Relaxed crystal structures

Ca2MgWO6 (P21/c), relaxed in HSE06:
{"group": "P2_1/c", "cell": {"a": 5.405, "b": 5.556, "c": 9.401, "beta": 124.97}, "sites": [["Ca", "4e", 0.2364, 0.05, 0.7478], ["Mg", "2a", 0, 0, 0], ["W", "2d", 0.5, 0, 0.5], ["O", "4e", 0.1723, 0.195, 0.4569], ["O", "4e", 0.2593, 0.718, 0.4509], ["O", "4e", 0.3487, 0.0279, 0.2606]]}

K4ZnW3O12 (P-1), relaxed in HSE06:
{"group": "P-1", "cell": {"a": 7.979, "b": 9.962, "c": 10.217, "alpha": 95.71, "beta": 106.37, "gamma": 105.89}, "sites": [["K", "1a", 0, 0, 0], ["K", "1d", 0.5, 0, 0], ["K", "2i", 0.1425, 0.8908, 0.5678], ["K", "2i", 0.2445, 0.4676, 0.5359], ["K", "2i", 0.2839, 0.7757, 0.2373], ["Zn", "2i", 0.335, 0.4381, 0.149], ["W", "2i", 0.1076, 0.61, 0.8398], ["W", "2i", 0.2742, 0.2726, 0.8254], ["W", "2i", 0.3785, 0.1822, 0.3656], ["O", "2i", 0.0632, 0.2613, 0.7032], ["O", "2i", 0.0934, 0.6323, 0.668], ["O", "2i", 0.1172, 0.4907, 0.1608], ["O", "2i", 0.181, 0.7787, 0.9474], ["O", "2i", 0.2051, 0.1331, 0.4424], ["O", "2i", 0.2659, 0.2792, 1.001], ["O", "2i", 0.2689, 0.5197, 0.8985], ["O", "2i", 0.2982, 0.1038, 0.7937], ["O", "2i", 0.3288, 0.0534, 0.2163], ["O", "2i", 0.3906, 0.3557, 0.3234], ["O", "2i", 0.4076, 0.8033, 0.5134], ["O", "2i", 0.4675, 0.3835, 0.7856]]}

K4ZnW3O12 (P212121), relaxed in HSE06:
{"group": "P2_12_12_1", "cell": {"a": 5.851, "b": 12.092, "c": 23.635}, "sites": [["K", "4a", 0.1807, 0.9702, 0.3372], ["K", "4a", 0.1792, -0.0214, 0.1421], ["K", "4a", 0.2659, 0.6254, 0.4492], ["K", "4a", 0.2286, 0.6286, 0.05], ["Zn", "4a", 0.3312, 0.3165, 0.246], ["W", "4a", 0.3181, 0.5799, 0.2726], ["W", "4a", 0.2807, 0.2926, 0.39], ["W", "4a", 0.2747, 0.3007, 0.1043], ["O", "4a", 0.3721, 0.5652, 0.3451], ["O", "4a", 0.4638, 0.4688, 0.2369], ["O", "4a", 0.4265, 0.7091, 0.2475], ["O", "4a", 1.0246, 0.5674, 0.2598], ["O", "4a", 0.1851, 0.3262, 0.3193], ["O", "4a", 0.1997, 0.1559, 0.4066], ["O", "4a", 0.5792, 0.302, 0.3972], ["O", "4a", 0.1502, 0.3843, 0.4385], ["O", "4a", 0.1638, 0.309, 0.1757], ["O", "4a", 0.1956, 0.1738, 0.0729], ["O", "4a", 0.5732, 0.3124, 0.1039], ["O", "4a", 0.161, 0.4119, 0.0647]]}

K4ZnW3O12 (P-1), relaxed in r2SCAN:
{"group": "P-1", "cell": {"a": 7.865, "b": 9.846, "c": 10.036, "alpha": 94.66, "beta": 106.29, "gamma": 105.76}, "sites": [["K", "1a", 0, 0, 0], ["K", "1d", 0.5, 0, 0], ["K", "2i", 0.1385, 0.8842, 0.5663], ["K", "2i", 0.248, 0.4745, 0.5311], ["K", "2i", 0.2898, 0.7794, 0.2412], ["Zn", "2i", 0.3351, 0.4452, 0.1347], ["W", "2i", 0.1109, 0.6058, 0.8485], ["W", "2i", 0.2687, 0.2677, 0.8224], ["W", "2i", 0.3789, 0.1869, 0.3629], ["O", "2i", 0.0562, 0.2698, 0.703], ["O", "2i", 0.0951, 0.6278, 0.6726], ["O", "2i", 0.1147, 0.4991, 0.1496], ["O", "2i", 0.1776, 0.7773, 0.9516], ["O", "2i", 0.2073, 0.1314, 0.4462], ["O", "2i", 0.265, 0.271, 0.0027], ["O", "2i", 0.2846, 0.5202, 0.9135], ["O", "2i", 0.2834, 0.094, 0.7869], ["O", "2i", 0.3363, 0.0559, 0.215], ["O", "2i", 0.3778, 0.3599, 0.3156], ["O", "2i", 0.399, 0.788, 0.5146], ["O", "2i", 0.4663, 0.3777, 0.7804]]}

Lu2WO6 (P2/c), relaxed in HSE06:
{"group": "P2/c", "cell": {"a": 7.544, "b": 5.265, "c": 11.215, "beta": 104.56}, "sites": [["Lu", "2e", 0, 0.1829, 0.25], ["Lu", "2f", 0.5, 0.2393, 0.25], ["Lu", "4g", 0.2964, 0.3151, 0.9212], ["W", "4g", 0.2216, 0.2445, 0.6133], ["O", "4g", 0.0102, 0.1426, 0.8863], ["O", "4g", 0.1345, 0.3467, 0.4514], ["O", "4g", 0.2106, 0.4844, 0.2288], ["O", "4g", 0.2885, 0.0367, 0.7734], ["O", "4g", 0.3474, 0.031, 0.0701], ["O", "4g", 0.439, 0.4591, 0.6042]]}

Ba3SrZn2W2O12 (R3m), relaxed in HSE06:
{"group": "R3m", "cell": {"a": 5.713, "c": 27.97}, "sites": [["Ba", "3a", 0, 0, 0], ["Ba", "3a", 0, 0, 0.2498], ["Ba", "3a", 0, 0, 0.4996], ["Sr", "3a", 0, 0, 0.7498], ["Zn", "3a", 0, 0, 0.1245], ["Zn", "3a", 0, 0, 0.6251], ["W", "3a", 0, 0, 0.3756], ["W", "3a", 0, 0, 0.874], ["O", "9b", 0.157, 0.843, 0.8342], ["O", "9b", 0.1591, 0.8409, 0.3363], ["O", "9b", 0.1752, 0.8248, 0.0814], ["O", "9b", 0.1754, 0.8246, 0.5804]]}

Mg3WO6 (P21/c), relaxed in HSE06:
{"group": "P2_1/c", "cell": {"a": 5.097, "b": 5.287, "c": 9.104, "beta": 123.82}, "sites": [["Mg", "4e", 0.229, 0.0502, 0.7354], ["Mg", "2a", 0, 0, 0], ["W", "2d", 0.5, 0, 0.5], ["O", "4e", 0.1339, 0.1758, 0.447], ["O", "4e", 0.2513, 0.6991, 0.4168], ["O", "4e", 0.3925, 0.0755, 0.265]]}

BaWO4 (I41/a), relaxed in HSE06:
{"group": "I4_1/a", "origin": 2, "cell": {"a": 5.658, "c": 12.714}, "sites": [["Ba", "4a", 0, 0.25, 0.125], ["W", "4b", 0, 0.25, 0.625], ["O", "16f", 0.1223, 0.02, 0.7029]]}
